Relaxed structures from a DFT study of ClF3 adsorbed on fluorinated α-Al2O3(0001), with 15.3 bridging F per nm²

They can include metastable forms and reference structures, such as a clean host or a free molecule. Learned potentials proposed many of the starting structures, and made any amorphous part.

The free adsorbate (ClF3), relaxed in r2SCAN+rVV10:
4
ClF3
Cl 0.418 -0.121 -0.044
F 0.797 0.962 1.227
F -1.124 0.327 0.119
F -0.09 -1.168 -1.302

A slab (Al42ClF45O42), relaxed in r2SCAN+rVV10 with the first 28 atoms held:
130
Lattice="12.5758 0 0 -6.2879 10.891 0 0 0 27" pbc="T T F"
F 10.91 0.639 5
F 1.387 1.123 5.001
F 3.873 1.349 5.001
F 6.419 2.195 5.001
F 9.472 2.679 5
F -0.618 2.905 5
F 1.928 3.751 5
F 4.981 4.235 5
F 7.466 4.461 5
F -2.563 5.307 5
F 0.489 5.791 5
F 2.975 6.017 5
F 5.521 6.863 5
F -4.002 7.347 5
F -1.516 7.573 5
F 1.03 8.419 5.001
F 4.082 8.903 5
F 6.568 9.129 5
F -3.462 9.975 5
F -0.409 10.459 5
F 2.077 10.684 5
Al 5.391 1.038 5.824
Al 0.899 2.593 5.824
Al 8.984 4.149 5.824
Al 4.492 5.705 5.824
Al 0.001 7.261 5.824
Al -4.49 8.817 5.824
Al 3.594 10.373 5.824
Al 2.696 0.519 6.153
Al 10.78 2.075 6.152
Al 6.289 3.631 6.152
Al 1.797 5.186 6.152
Al -2.694 6.742 6.152
Al 5.39 8.298 6.152
Al 0.899 9.854 6.153
O 4.28 0.076 7.066
O 6.779 0.556 7.066
O 9.605 0.924 7.066
O -0.212 1.632 7.065
O 2.287 2.112 7.066
O 5.114 2.48 7.066
O 7.873 3.188 7.065
O 10.372 3.668 7.066
O 0.622 4.036 7.066
O 3.382 4.744 7.066
O 5.88 5.224 7.066
O 8.707 5.592 7.065
O -1.11 6.3 7.066
O 1.389 6.78 7.066
O 4.215 7.148 7.066
O 6.975 7.856 7.066
O -3.103 8.335 7.065
O -0.276 8.703 7.066
O 2.483 9.412 7.066
O 4.982 9.891 7.066
O -4.768 10.259 7.066
Al 0 0 7.88
Al 8.085 1.556 7.879
Al 3.594 3.112 7.883
Al -0.897 4.668 7.881
Al 7.187 6.224 7.88
Al 2.696 7.779 7.881
Al -1.796 9.335 7.881
Al 5.391 1.037 8.425
Al 0.899 2.595 8.425
Al 8.985 4.149 8.425
Al 4.491 5.705 8.426
Al 0.001 7.261 8.426
Al -4.491 8.816 8.425
Al 3.594 10.372 8.426
O 8.361 0.113 9.243
O 11.188 0.482 9.242
O 1.111 0.961 9.239
O 3.87 1.67 9.24
O 6.699 2.038 9.239
O 9.198 2.517 9.242
O -0.621 3.224 9.242
O 2.206 3.594 9.243
O 4.706 4.073 9.242
O 7.464 4.78 9.24
O -2.285 5.15 9.242
O 0.214 5.629 9.242
O 2.972 6.337 9.241
O 5.799 6.705 9.242
O 8.299 7.184 9.242
O -1.519 7.891 9.242
O 1.308 8.262 9.241
O 3.808 8.741 9.242
O 6.565 9.448 9.242
O -3.184 9.816 9.24
O -0.684 10.297 9.242
Al 2.694 0.519 10.152
Al 10.781 2.075 10.163
Al 6.29 3.631 10.156
Al 1.798 5.187 10.165
Al -2.694 6.742 10.164
Al 5.39 8.298 10.163
Al 0.899 9.853 10.164
Al 0.001 -0.001 10.476
Al 8.087 1.556 10.473
Al 3.592 3.115 10.482
Al -0.897 4.668 10.477
Al 7.187 6.223 10.476
Al 2.695 7.78 10.477
Al -1.794 9.332 10.478
F 7.054 0.406 11.313
F 9.6 1.243 11.311
F -0.484 1.468 11.31
F 2.567 1.951 11.308
F 5.115 2.791 11.303
F 7.599 3.022 11.311
F -1.926 3.513 11.31
F 0.617 4.354 11.31
F 3.11 4.585 11.309
F 6.159 5.065 11.309
F 8.701 5.909 11.31
F -1.384 6.136 11.31
F 1.665 6.626 11.31
F 4.21 7.466 11.31
F 6.701 7.691 11.311
F -2.826 8.181 11.31
F -0.278 9.02 11.308
F 2.211 9.251 11.31
F 5.261 9.736 11.311
F -4.77 10.578 11.308
F -2.281 10.807 11.301
Cl 4.521 1.196 13.941
F 3.796 2.755 13.895
F 3.032 0.576 13.961
F -1.169 10.48 13.979

A slab (Al42ClF45O42), relaxed in r2SCAN+rVV10 with the first 28 atoms held:
130
Lattice="12.5758 0 0 -6.2879 10.891 0 0 0 27" pbc="T T F"
F 10.91 0.639 5
F 1.387 1.123 5.001
F 3.873 1.349 5.001
F 6.419 2.195 5.001
F 9.472 2.679 5
F -0.618 2.905 5
F 1.928 3.751 5
F 4.981 4.235 5
F 7.466 4.461 5
F -2.563 5.307 5
F 0.489 5.791 5
F 2.975 6.017 5
F 5.521 6.863 5
F -4.002 7.347 5
F -1.516 7.573 5
F 1.03 8.419 5.001
F 4.082 8.903 5
F 6.568 9.129 5
F -3.462 9.975 5
F -0.409 10.459 5
F 2.077 10.684 5
Al 5.391 1.038 5.824
Al 0.899 2.593 5.824
Al 8.984 4.149 5.824
Al 4.492 5.705 5.824
Al 0.001 7.261 5.824
Al -4.49 8.817 5.824
Al 3.594 10.373 5.824
Al 2.696 0.519 6.153
Al 10.78 2.075 6.152
Al 6.289 3.631 6.152
Al 1.797 5.186 6.152
Al -2.694 6.742 6.152
Al 5.39 8.298 6.152
Al 0.9 9.854 6.153
O 4.28 0.076 7.066
O 6.779 0.556 7.066
O 9.605 0.924 7.066
O -0.212 1.632 7.065
O 2.287 2.112 7.066
O 5.114 2.48 7.066
O 7.873 3.188 7.065
O 10.372 3.668 7.066
O 0.622 4.036 7.066
O 3.381 4.744 7.066
O 5.88 5.224 7.066
O 8.707 5.592 7.065
O -1.11 6.3 7.066
O 1.389 6.779 7.066
O 4.215 7.147 7.066
O 6.975 7.856 7.066
O -3.103 8.336 7.066
O -0.276 8.704 7.066
O 2.484 9.412 7.066
O 4.982 9.891 7.066
O -4.767 10.259 7.067
Al 0 0 7.88
Al 8.086 1.556 7.88
Al 3.594 3.112 7.882
Al -0.898 4.669 7.882
Al 7.187 6.223 7.881
Al 2.696 7.779 7.882
Al -1.795 9.335 7.881
Al 5.392 1.037 8.424
Al 0.898 2.596 8.424
Al 8.985 4.149 8.425
Al 4.492 5.705 8.426
Al 0.002 7.26 8.426
Al -4.491 8.815 8.425
Al 3.594 10.372 8.426
O 8.362 0.113 9.242
O 11.189 0.482 9.242
O 1.111 0.962 9.238
O 3.87 1.669 9.239
O 6.699 2.038 9.239
O 9.198 2.517 9.241
O -0.621 3.225 9.241
O 2.206 3.593 9.244
O 4.706 4.072 9.242
O 7.464 4.78 9.24
O -2.285 5.15 9.241
O 0.215 5.629 9.242
O 2.972 6.336 9.242
O 5.8 6.705 9.242
O 8.299 7.184 9.242
O -1.52 7.891 9.241
O 1.309 8.262 9.24
O 3.809 8.74 9.242
O 6.566 9.448 9.242
O -3.182 9.818 9.243
O -0.684 10.297 9.243
Al 2.691 0.52 10.145
Al 10.781 2.075 10.163
Al 6.291 3.63 10.157
Al 1.798 5.187 10.165
Al -2.695 6.741 10.164
Al 5.391 8.297 10.164
Al 0.9 9.853 10.164
Al 0.001 -0.001 10.477
Al 8.087 1.555 10.475
Al 3.593 3.116 10.48
Al -0.897 4.668 10.478
Al 7.186 6.222 10.478
Al 2.696 7.78 10.478
Al -1.791 9.33 10.478
F 7.053 0.404 11.311
F 9.601 1.242 11.31
F -0.483 1.468 11.31
F 2.571 1.949 11.309
F 5.114 2.785 11.3
F 7.6 3.023 11.309
F -1.926 3.512 11.31
F 0.617 4.354 11.31
F 3.109 4.582 11.311
F 6.157 5.064 11.308
F 8.701 5.909 11.31
F -1.384 6.137 11.31
F 1.666 6.626 11.31
F 4.211 7.466 11.31
F 6.702 7.691 11.311
F -2.826 8.182 11.31
F -0.276 9.016 11.304
F 2.213 9.251 11.309
F 5.262 9.736 11.312
F -4.767 10.58 11.307
F -2.278 10.81 11.309
Cl 4.566 0.977 13.841
F 3.928 2.575 13.913
F -1.052 10.285 13.897
F 5.011 1.154 15.381

A slab (Al42ClF45O42), relaxed in r2SCAN+rVV10 with the first 28 atoms held:
130
Lattice="12.5758 0 0 -6.2879 10.891 0 0 0 27" pbc="T T F"
F 10.91 0.639 5
F 1.387 1.123 5.001
F 3.873 1.349 5.001
F 6.419 2.195 5.001
F 9.472 2.679 5
F -0.618 2.905 5
F 1.928 3.751 5
F 4.981 4.235 5
F 7.466 4.461 5
F -2.563 5.307 5
F 0.489 5.791 5
F 2.975 6.017 5
F 5.521 6.863 5
F -4.002 7.347 5
F -1.516 7.573 5
F 1.03 8.419 5.001
F 4.082 8.903 5
F 6.568 9.129 5
F -3.462 9.975 5
F -0.409 10.459 5
F 2.077 10.684 5
Al 5.391 1.038 5.824
Al 0.899 2.593 5.824
Al 8.984 4.149 5.824
Al 4.492 5.705 5.824
Al 0.001 7.261 5.824
Al -4.49 8.817 5.824
Al 3.594 10.373 5.824
Al 2.696 0.519 6.153
Al 10.78 2.075 6.152
Al 6.289 3.631 6.153
Al 1.797 5.186 6.152
Al -2.694 6.742 6.152
Al 5.39 8.298 6.152
Al 0.899 9.854 6.152
O 4.28 0.076 7.066
O 6.778 0.556 7.066
O 9.605 0.924 7.065
O -0.212 1.632 7.066
O 2.287 2.112 7.066
O 5.114 2.48 7.066
O 7.873 3.188 7.065
O 10.371 3.668 7.066
O 0.622 4.036 7.066
O 3.382 4.744 7.066
O 5.88 5.224 7.066
O 8.706 5.592 7.065
O -1.11 6.3 7.066
O 1.389 6.779 7.066
O 4.215 7.147 7.066
O 6.975 7.856 7.065
O -3.103 8.336 7.065
O -0.276 8.704 7.066
O 2.483 9.411 7.066
O 4.982 9.891 7.066
O -4.768 10.259 7.066
Al 0.001 0 7.881
Al 8.085 1.556 7.879
Al 3.594 3.112 7.882
Al -0.898 4.668 7.883
Al 7.187 6.224 7.881
Al 2.696 7.779 7.881
Al -1.795 9.336 7.88
Al 5.39 1.038 8.426
Al 0.9 2.594 8.426
Al 8.983 4.149 8.425
Al 4.492 5.705 8.426
Al 0.002 7.26 8.425
Al -4.491 8.818 8.425
Al 3.593 10.371 8.425
O 8.362 0.112 9.242
O 11.188 0.482 9.241
O 1.112 0.961 9.242
O 3.87 1.668 9.242
O 6.697 2.039 9.243
O 9.196 2.516 9.239
O -0.621 3.224 9.242
O 2.207 3.594 9.242
O 4.706 4.072 9.241
O 7.464 4.78 9.242
O -2.285 5.149 9.24
O 0.214 5.629 9.243
O 2.972 6.336 9.242
O 5.798 6.706 9.242
O 8.298 7.185 9.24
O -1.519 7.893 9.239
O 1.308 8.262 9.242
O 3.807 8.74 9.242
O 6.565 9.448 9.242
O -3.184 9.818 9.242
O -0.684 10.297 9.242
Al 2.696 0.519 10.163
Al 10.78 2.073 10.156
Al 6.288 3.631 10.164
Al 1.798 5.186 10.165
Al -2.693 6.744 10.152
Al 5.39 8.299 10.164
Al 0.899 9.853 10.163
Al 0.001 0.001 10.476
Al 8.084 1.555 10.473
Al 3.595 3.112 10.477
Al -0.894 4.668 10.481
Al 7.183 6.224 10.478
Al 2.696 7.779 10.477
Al -1.796 9.335 10.476
F 7.057 0.401 11.311
F 9.598 1.245 11.312
F -0.488 1.47 11.309
F 2.566 1.957 11.311
F 5.11 2.796 11.31
F 7.605 3.025 11.313
F -1.936 3.511 11.303
F 0.62 4.351 11.309
F 3.11 4.581 11.31
F 6.155 5.067 11.307
F 8.704 5.908 11.3
F -1.39 6.137 11.308
F 1.667 6.624 11.311
F 4.211 7.466 11.31
F 6.702 7.693 11.31
F -2.826 8.178 11.308
F -0.282 9.021 11.31
F 2.21 9.248 11.311
F 5.259 9.738 11.31
F -4.773 10.578 11.311
F -2.282 10.803 11.312
F -1.331 4.667 13.902
Cl 9.532 4.816 13.939
F 7.84 5.099 13.967
F -2.84 6.415 13.959

A slab (Al42ClF45O42), relaxed in r2SCAN+rVV10 with the first 28 atoms held:
130
Lattice="12.5758 0 0 -6.2879 10.891 0 0 0 27" pbc="T T F"
F 10.91 0.639 5
F 1.387 1.123 5.001
F 3.873 1.349 5.001
F 6.419 2.195 5.001
F 9.472 2.679 5
F -0.618 2.905 5
F 1.928 3.751 5
F 4.981 4.235 5
F 7.466 4.461 5
F -2.563 5.307 5
F 0.489 5.791 5
F 2.975 6.017 5
F 5.521 6.863 5
F -4.002 7.347 5
F -1.516 7.573 5
F 1.03 8.419 5.001
F 4.082 8.903 5
F 6.568 9.129 5
F -3.462 9.975 5
F -0.409 10.459 5
F 2.077 10.684 5
Al 5.391 1.038 5.824
Al 0.899 2.593 5.824
Al 8.984 4.149 5.824
Al 4.492 5.705 5.824
Al 0.001 7.261 5.824
Al -4.49 8.817 5.824
Al 3.594 10.373 5.824
Al 2.696 0.519 6.153
Al 10.78 2.074 6.153
Al 6.289 3.631 6.153
Al 1.797 5.186 6.152
Al -2.694 6.742 6.152
Al 5.391 8.299 6.152
Al 0.899 9.854 6.153
O 4.28 0.076 7.066
O 6.778 0.556 7.066
O 9.605 0.924 7.066
O -0.212 1.632 7.066
O 2.287 2.112 7.067
O 5.114 2.48 7.066
O 7.873 3.188 7.066
O 10.372 3.668 7.066
O 0.623 4.036 7.066
O 3.381 4.744 7.065
O 5.88 5.224 7.066
O 8.707 5.591 7.065
O -1.11 6.3 7.065
O 1.388 6.78 7.065
O 4.215 7.147 7.065
O 6.975 7.855 7.065
O -3.103 8.335 7.065
O -0.277 8.704 7.066
O 2.483 9.412 7.066
O 4.981 9.892 7.066
O -4.768 10.259 7.066
Al 0.001 0 7.882
Al 8.086 1.556 7.881
Al 3.595 3.112 7.881
Al -0.898 4.668 7.881
Al 7.188 6.224 7.881
Al 2.696 7.78 7.879
Al -1.797 9.335 7.882
Al 5.39 1.036 8.425
Al 0.899 2.592 8.426
Al 8.985 4.149 8.426
Al 4.493 5.705 8.424
Al 0 7.263 8.424
Al -4.491 8.817 8.426
Al 3.594 10.373 8.426
O 8.362 0.113 9.242
O 11.188 0.483 9.242
O 1.112 0.96 9.241
O 3.871 1.668 9.242
O 6.697 2.038 9.24
O 9.197 2.517 9.242
O -0.62 3.225 9.242
O 2.207 3.595 9.244
O 4.705 4.072 9.24
O 7.464 4.781 9.241
O -2.284 5.15 9.242
O 0.214 5.63 9.24
O 2.971 6.337 9.238
O 5.799 6.705 9.241
O 8.299 7.184 9.241
O -1.52 7.892 9.242
O 1.307 8.262 9.242
O 3.807 8.74 9.242
O 6.564 9.448 9.241
O -3.184 9.817 9.241
O -0.684 10.296 9.242
Al 2.694 0.517 10.165
Al 10.781 2.075 10.164
Al 6.29 3.629 10.154
Al 1.796 5.19 10.153
Al -2.693 6.742 10.164
Al 5.391 8.298 10.165
Al 0.898 9.855 10.164
Al 8.086 1.556 10.477
Al 3.593 3.105 10.478
Al -0.895 4.667 10.477
Al 7.189 6.227 10.478
Al 2.695 7.783 10.473
Al -1.797 9.335 10.478
Al -6.288 10.89 10.479
F 7.056 0.402 11.31
F 9.6 1.244 11.311
F -0.485 1.468 11.31
F 2.56 1.956 11.307
F 5.11 2.804 11.31
F 7.598 3.027 11.308
F -1.924 3.513 11.311
F 0.625 4.357 11.307
F 3.123 4.593 11.304
F 6.154 5.069 11.304
F 8.702 5.908 11.309
F -1.381 6.136 11.31
F 1.673 6.623 11.311
F 4.207 7.458 11.309
F 6.701 7.694 11.308
F -2.825 8.179 11.31
F -0.281 9.022 11.31
F 2.21 9.248 11.31
F 5.256 9.735 11.309
F -4.773 10.574 11.309
F -2.282 10.804 11.31
Cl 4.437 4.923 13.828
F 3.538 3.453 13.881
F 5.379 6.356 13.896
F 4.901 4.616 15.342
